Relaxed point defects in Nb2Mo2MnAlSiBe (Ima2)

Each is one defect in a periodic cell, named by the atoms that it adds and removes. Nearby atoms may have rearranged, and its site needn't be the most stable one. Unless it was free, the lattice is the bulk crystal's, which may come from another functional.

One Nb vacancy (Al8Be8Mn8Mo16Nb15Si8), relaxed in r2SCAN:
63
Lattice="0 -6.3151 6.3195 0 6.3151 6.3195 -11.5883 0 0" pbc="T T T"
Al -11.556 0.007 0.062
Al -5.757 0.006 0.096
Mo -4.534 -1.139 2.081
Mo -1.263 -1.125 2.083
Mo -7.043 1.034 2.123
Mo -10.332 1.148 2.083
Si -8.735 -0.774 2.321
Si -2.942 0.782 2.338
Al -11.559 -3.17 3.244
Mn -8.692 -3.173 3.175
Al -5.756 -3.154 3.236
Mn -8.724 3.124 3.161
Al -0.008 3.163 3.248
Be -2.914 -0.831 3.942
Be -8.711 0.863 3.949
Nb -6.938 -0.97 4.139
Nb -1.148 0.982 4.203
Nb -10.399 -1.022 4.263
Nb -4.699 1.025 4.26
Mo -7.038 -4.301 5.231
Mo -4.515 -2.023 5.245
Mo -1.243 -2.027 5.234
Mo -4.587 4.257 5.212
Mo -10.282 -4.231 5.291
Mo -10.356 2.038 5.263
Mo -7.024 2.02 5.272
Mo -1.254 4.292 5.25
Si -2.889 -3.924 5.475
Si -2.903 2.391 5.475
Si -8.696 3.922 5.492
Si -8.522 -2.32 5.632
Mn -8.693 -6.26 6.297
Mn -2.892 -0.036 6.281
Mn -8.75 0.084 6.289
Mn -2.901 6.279 6.296
Al -0.012 0.006 6.406
Al -6.025 -0.239 6.515
Be -2.87 -2.303 7.089
Be -8.699 2.322 7.109
Be -2.924 3.992 7.084
Be -8.58 -3.958 7.172
Nb -4.657 -4.091 7.347
Nb -4.687 2.094 7.331
Nb -1.163 -4.164 7.385
Nb -10.442 -2.159 7.383
Nb -1.161 2.168 7.381
Nb -10.45 4.146 7.375
Nb -6.959 4.16 7.384
Mo -4.486 -1.151 8.407
Mo -1.247 -1.124 8.418
Mo -10.308 1.093 8.422
Mo -7.073 1.185 8.444
Si -8.509 -0.877 8.523
Si -2.906 0.753 8.633
Al -5.989 -3.089 9.406
Mn -2.893 3.194 9.439
Mn -2.901 -3.125 9.45
Be -2.904 -0.858 10.256
Be -8.687 0.851 10.252
Nb -10.401 -0.977 10.491
Nb -4.636 0.985 10.526
Nb -1.152 0.998 10.54
Nb -6.974 -0.957 10.601

One Mo vacancy (Al8Be8Mn8Mo15Nb16Si8, net moment 0.3 μB), relaxed in r2SCAN:
63
Lattice="0 -6.3151 6.3195 0 6.3151 6.3195 -11.5883 0 0" pbc="T T T"
Al -11.571 -0.012 0.086
Al -5.756 0.006 0.085
Mo -7.053 1.109 2.016
Mo -4.528 -1.128 2.091
Mo -1.244 -1.129 2.088
Mo -10.319 1.118 2.105
Si -8.657 -0.762 2.317
Si -2.908 0.77 2.33
Mn -2.893 -3.122 3.134
Al -5.77 -3.158 3.246
Al -11.561 -3.137 3.225
Al -0.015 3.151 3.23
Al -6.019 3.074 3.413
Be -2.907 -0.85 3.948
Be -8.505 0.996 4.046
Nb -10.401 -0.951 4.204
Nb -6.944 -1.049 4.201
Nb -4.656 0.951 4.192
Nb -1.174 0.988 4.219
Mo -1.248 -2.03 5.242
Mo -10.378 2.016 5.243
Mo -4.525 4.317 5.243
Mo -1.249 4.282 5.248
Mo -10.356 -4.284 5.25
Mo -7.041 -4.288 5.251
Mo -4.573 -2.008 5.288
Si -8.573 3.766 5.39
Si -2.907 -3.906 5.498
Si -8.694 -2.405 5.478
Si -2.926 2.394 5.475
Mn -8.728 0 6.3
Mn -2.913 -0.039 6.293
Mn -2.884 6.289 6.296
Al -0.019 -0.008 6.397
Al -5.943 0.109 6.375
Be -8.702 -4.013 7.077
Be -2.894 -2.298 7.11
Be -8.63 2.242 7.064
Be -2.889 4.013 7.096
Nb -10.374 4.119 7.325
Nb -6.919 4.119 7.341
Nb -1.156 -4.163 7.375
Nb -4.667 -4.104 7.43
Nb -10.452 -2.172 7.363
Nb -6.94 -2.164 7.395
Nb -4.618 2.171 7.405
Nb -1.166 2.162 7.373
Mo -4.585 -1.152 8.409
Mo -1.245 -1.122 8.416
Mo -10.341 1.129 8.396
Mo -7.035 1.114 8.501
Si -8.713 -0.76 8.644
Si -2.912 0.741 8.64
Mn -8.768 -3.17 9.37
Mn -8.686 3.122 9.438
Mn -2.901 -3.116 9.456
Be -2.9 -0.853 10.251
Be -8.726 0.854 10.27
Nb -6.95 -0.931 10.539
Nb -4.621 1.004 10.547
Nb -1.16 1.003 10.537
Nb -10.414 -1.034 10.556
Mn -8.7 0.012 12.598

One Mn vacancy (Al8Be8Mn7Mo16Nb16Si8, net moment 2.7 μB), relaxed in r2SCAN:
63
Lattice="0 -6.3151 6.3195 0 6.3151 6.3195 -11.5883 0 0" pbc="T T T"
Al -5.751 -0.003 0.099
Al -0.042 -0.003 0.099
Mo -4.541 -1.136 2.097
Mo -1.253 -1.136 2.097
Mo -10.357 1.117 2.108
Mo -7.025 1.117 2.108
Si -8.691 -0.762 2.298
Si -2.897 0.763 2.325
Mn -2.897 -3.122 3.13
Al -11.565 -3.168 3.237
Al -5.817 -3.168 3.237
Al -11.538 3.201 3.251
Al -5.845 3.201 3.251
Be -2.897 -0.84 3.944
Be -8.691 0.843 3.928
Nb -10.425 -0.999 4.212
Nb -6.957 -0.999 4.212
Nb -4.646 1.012 4.211
Nb -1.148 1.012 4.211
Mo -10.324 -4.384 5.207
Mo -7.058 -4.384 5.207
Mo -4.548 -2.024 5.242
Mo -1.245 -2.024 5.242
Mo -4.552 4.301 5.233
Mo -1.242 4.301 5.233
Mo -10.328 2.03 5.252
Mo -7.055 2.03 5.252
Si -8.691 -2.453 5.449
Si -2.897 -3.91 5.486
Si -2.897 2.413 5.478
Si -8.691 3.948 5.467
Mn -8.691 0.025 6.269
Mn -2.897 -0.028 6.282
Mn -2.897 6.283 6.291
Be -8.691 -6.249 6.38
Al -11.574 -0.001 6.398
Al -5.808 -0.001 6.398
Be -8.691 -4.077 7.078
Be -2.897 -2.297 7.091
Be -8.691 2.315 7.093
Be -2.897 4.014 7.092
Nb -10.426 -2.202 7.332
Nb -6.956 -2.202 7.332
Nb -4.641 -4.14 7.389
Nb -1.153 -4.14 7.389
Nb -4.647 2.167 7.374
Nb -1.147 2.167 7.374
Nb -10.428 4.156 7.378
Nb -6.954 4.156 7.378
Mo -4.55 -1.129 8.402
Mo -1.244 -1.129 8.402
Mo -10.319 1.114 8.397
Mo -7.063 1.114 8.397
Si -8.691 -0.768 8.614
Si -2.897 0.763 8.635
Mn -8.691 -3.196 9.439
Mn -2.897 -3.117 9.445
Mn -8.691 3.069 9.444
Be -2.897 -0.848 10.246
Nb -10.399 -0.893 10.544
Nb -6.983 -0.893 10.544
Nb -4.631 0.999 10.54
Nb -1.163 0.999 10.54

One Be vacancy (Al8Be7Mn8Mo16Nb16Si8, net moment 0.1 μB), relaxed in r2SCAN:
63
Lattice="0 -6.3151 6.3195 0 6.3151 6.3195 -11.5883 0 0" pbc="T T T"
Al -11.574 0.004 0.092
Al -5.809 0.004 0.092
Mo -4.545 -1.131 2.087
Mo -1.249 -1.131 2.087
Mo -10.321 1.119 2.1
Mo -7.062 1.119 2.1
Si -8.691 -0.761 2.303
Si -2.897 0.761 2.326
Mn -2.897 -3.119 3.133
Mn -8.691 3.086 3.128
Al -11.579 3.155 3.243
Al -5.804 3.155 3.243
Al -11.563 -3.134 3.25
Al -5.82 -3.134 3.25
Be -2.897 -0.848 3.941
Nb -10.412 -0.934 4.205
Nb -6.971 -0.934 4.205
Nb -4.638 0.994 4.224
Nb -1.156 0.994 4.224
Mo -4.554 -2.02 5.247
Mo -1.24 -2.02 5.247
Mo -10.316 1.98 5.217
Mo -7.066 1.98 5.217
Mo -10.334 -4.279 5.258
Mo -7.048 -4.279 5.258
Mo -4.548 4.292 5.253
Mo -1.247 4.292 5.253
Si -2.897 -3.909 5.486
Si -8.691 -2.374 5.476
Si -2.897 2.4 5.485
Si -8.691 3.894 5.452
Mn -8.691 0.025 6.312
Mn -2.897 -0.031 6.294
Mn -2.897 6.283 6.294
Al -11.587 -0.001 6.412
Al -5.796 -0.001 6.412
Be -8.691 -4.007 7.103
Be -2.897 -2.302 7.096
Be -8.691 2.278 7.09
Be -2.897 4.009 7.099
Nb -10.43 4.121 7.346
Nb -6.953 4.121 7.346
Nb -4.641 -4.152 7.383
Nb -1.153 -4.152 7.383
Nb -10.426 -2.165 7.381
Nb -6.956 -2.165 7.381
Nb -4.641 2.168 7.386
Nb -1.154 2.168 7.386
Mo -4.542 -1.133 8.413
Mo -1.253 -1.133 8.413
Mo -10.344 1.127 8.426
Mo -7.039 1.127 8.426
Si -2.897 0.762 8.646
Si -8.691 -0.769 8.652
Mn -8.691 3.125 9.445
Mn -2.897 -3.121 9.454
Be -2.897 -0.847 10.263
Be -8.691 0.854 10.265
Nb -10.436 -0.988 10.538
Nb -6.947 -0.988 10.538
Nb -4.64 1.003 10.54
Nb -1.154 1.003 10.54
Mn -8.691 0.03 12.6

One Al vacancy (Al7Be8Mn8Mo16Nb16Si8, net moment 0.7 μB), relaxed in r2SCAN:
63
Lattice="0 -6.3151 6.3195 0 6.3151 6.3195 -11.5883 0 0" pbc="T T T"
Al -5.794 0 0.086
Mo -1.222 -1.099 2.041
Mo -10.367 1.099 2.041
Mo -4.55 -1.132 2.096
Mo -7.038 1.132 2.096
Si -8.703 -0.763 2.298
Si -2.885 0.763 2.298
Mn -2.878 -3.125 3.137
Mn -8.71 3.125 3.137
Al -11.579 -3.158 3.23
Al -5.792 -3.158 3.244
Al -5.796 3.158 3.244
Al -0.01 3.158 3.23
Be -2.874 -0.859 3.915
Be -8.714 0.859 3.915
Nb -10.43 -0.991 4.221
Nb -6.968 -0.993 4.217
Nb -4.621 0.993 4.217
Nb -1.158 0.991 4.221
Mo -1.246 -2.028 5.247
Mo -10.342 2.028 5.247
Mo -10.38 -4.331 5.305
Mo -7.03 -4.277 5.257
Mo -4.522 -2.033 5.252
Mo -7.066 2.033 5.252
Mo -4.558 4.277 5.257
Mo -1.209 4.331 5.305
Si -2.874 -3.949 5.483
Si -8.71 -2.416 5.477
Si -2.878 2.416 5.477
Si -8.714 3.949 5.483
Mn -8.643 -6.266 6.29
Mn -8.694 0.04 6.296
Mn -2.894 -0.04 6.296
Mn -2.946 6.266 6.29
Al -5.794 0 6.396
Al 0 0 6.399
Be -8.69 -4.016 7.103
Be -2.85 -2.35 7.107
Be -8.739 2.35 7.107
Be -2.899 4.016 7.103
Nb -1.037 -4.304 7.286
Nb -10.552 4.304 7.286
Nb -4.645 -4.145 7.373
Nb -10.431 -2.156 7.378
Nb -6.968 -2.154 7.387
Nb -4.62 2.154 7.387
Nb -1.157 2.156 7.378
Nb -6.944 4.145 7.373
Mo -4.526 -1.138 8.398
Mo -1.244 -1.128 8.402
Mo -10.344 1.128 8.402
Mo -7.063 1.138 8.398
Si -8.721 -0.759 8.676
Si -2.868 0.759 8.676
Mn -2.875 -3.133 9.439
Mn -8.713 3.133 9.439
Be -2.889 -0.869 10.277
Be -8.699 0.869 10.277
Nb -6.945 -0.983 10.537
Nb -4.643 0.983 10.537
Nb -10.492 -0.93 10.623
Nb -1.097 0.93 10.623

One Si vacancy (Al8Be8Mn8Mo16Nb16Si7, net moment 0.1 μB), relaxed in r2SCAN:
63
Lattice="0 -6.3151 6.3195 0 6.3151 6.3195 -11.5883 0 0" pbc="T T T"
Al -11.552 -0.025 0.045
Al -5.83 -0.025 0.045
Mo -4.556 -1.134 2.082
Mo -1.239 -1.134 2.082
Mo -10.34 1.111 2.087
Mo -7.042 1.111 2.087
Si -8.691 -0.769 2.318
Si -2.897 0.758 2.314
Mn -2.897 -3.126 3.127
Mn -8.691 3.075 3.144
Al -11.562 -3.185 3.232
Al -5.821 -3.185 3.232
Al -11.561 3.156 3.246
Al -5.821 3.156 3.246
Be -2.897 -0.859 3.932
Be -8.691 0.827 3.95
Nb -10.44 -1.001 4.212
Nb -6.942 -1.001 4.212
Nb -4.635 0.989 4.218
Nb -1.159 0.989 4.218
Mo -4.554 -2.03 5.245
Mo -1.24 -2.03 5.245
Mo -10.328 2.019 5.245
Mo -7.054 2.019 5.245
Mo -4.548 4.284 5.233
Mo -1.246 4.284 5.233
Mo -10.353 -4.239 5.305
Mo -7.029 -4.239 5.305
Si -8.691 3.934 5.439
Si -2.897 -3.919 5.487
Si -8.691 -2.363 5.513
Si -2.897 2.4 5.482
Mn -8.691 0.028 6.329
Mn -2.897 -0.042 6.284
Mn -2.897 6.276 6.287
Al -11.56 0.005 6.408
Al -5.822 0.005 6.408
Be -8.691 -3.995 7.125
Be -2.897 -2.311 7.098
Be -8.691 2.289 7.086
Be -2.897 4.006 7.088
Nb -4.657 -4.158 7.37
Nb -1.137 -4.158 7.37
Nb -4.641 2.156 7.375
Nb -1.154 2.156 7.375
Nb -10.419 4.129 7.369
Nb -6.963 4.129 7.369
Nb -10.354 -2.094 7.455
Nb -7.028 -2.094 7.455
Mo -4.56 -1.144 8.402
Mo -1.234 -1.144 8.402
Mo -10.27 1.087 8.446
Mo -7.112 1.087 8.446
Si -2.897 0.744 8.635
Mn -2.897 -3.132 9.446
Mn -8.691 3.139 9.455
Be -2.897 -0.861 10.245
Be -8.691 0.932 10.31
Nb -10.373 -0.93 10.423
Nb -7.01 -0.93 10.423
Nb -4.628 0.991 10.541
Nb -1.166 0.991 10.541
Mn -8.691 0.036 12.598
